Relaxed surfaces of OsFeMn2 (P4/mmm)

Miller indices refer to the conventional cell with roughly a = 3.7 Å, c = 3.8 Å. A slab's termination, or an adsorbate's site, needn't be the most stable one. Unless it was free, the lattice is the bulk crystal's, which may come from another functional.

A (212) slab (18 Fe, 36 Mn and 18 Os atoms, net moment 55 μB), relaxed in r2SCAN:
72
Lattice="5.3858 0 0 0.3191 15.5706 0 0 0 25.7328" pbc="T T F"
Mn 3.05 15.489 7.172
Os 0.018 0.047 7.382
Mn 1.449 2.222 7.638
Fe 4.176 2.138 7.84
Mn 4.327 9.835 7.828
Fe 1.56 9.979 8.063
Mn 0.15 4.346 8.424
Mn 3.006 12.189 8.372
Os 2.859 4.252 8.599
Os 0.269 12.089 8.588
Mn 4.259 6.576 8.831
Fe 1.592 6.485 9.017
Fe 4.44 14.309 9.042
Mn 1.722 14.287 9.076
Os 2.865 0.971 9.643
Mn 0.206 0.962 9.695
Os 0.328 8.59 9.744
Mn 3.006 8.651 9.776
Fe 1.576 3.119 10.367
Mn 4.297 3.117 10.388
Fe 4.441 10.845 10.36
Mn 1.752 10.866 10.365
Os 0.331 5.374 10.9
Os 3.194 13.041 10.939
Mn 3.045 5.332 10.957
Mn 0.489 13.07 10.987
Fe 4.425 7.455 11.648
Fe 1.921 15.246 11.566
Mn 4.595 15.265 11.552
Mn 1.745 7.474 11.678
Os 0.324 1.851 12.231
Mn 3.014 1.865 12.224
Mn 0.475 9.637 12.266
Os 3.176 9.632 12.253
Mn 1.745 4.035 12.866
Fe 4.438 4.035 12.866
Fe 1.905 11.82 12.866
Mn 4.598 11.82 12.866
Mn 0.477 6.205 13.509
Os 3.166 6.219 13.501
Os 0.633 14.008 13.48
Mn 3.335 14.003 13.467
Mn 1.745 0.595 14.055
Fe 4.452 0.615 14.085
Fe 1.889 8.394 14.167
Mn 4.601 8.375 14.18
Mn 3.321 10.571 14.746
Mn 0.446 2.737 14.775
Os 3.16 2.696 14.832
Os 0.616 10.599 14.794
Mn 4.579 4.952 15.345
Fe 1.915 4.95 15.365
Mn 2.058 12.774 15.368
Fe 4.754 12.795 15.373
Mn 3.285 7.107 16.038
Mn 0.804 14.989 15.957
Os 3.481 15.051 15.988
Os 0.625 7.099 16.09
Fe 1.899 1.584 16.716
Fe 4.755 9.331 16.691
Mn 2.088 9.353 16.657
Mn 4.618 1.493 16.901
Os 0.632 3.817 17.134
Os 3.541 11.551 17.145
Mn 3.341 3.724 17.309
Mn 0.804 11.452 17.36
Fe 2.249 13.661 17.67
Fe 4.7 5.931 17.893
Mn 4.869 13.805 17.904
Mn 2.042 5.848 18.095
Os 3.473 8.022 18.351
Mn 0.76 8.152 18.561
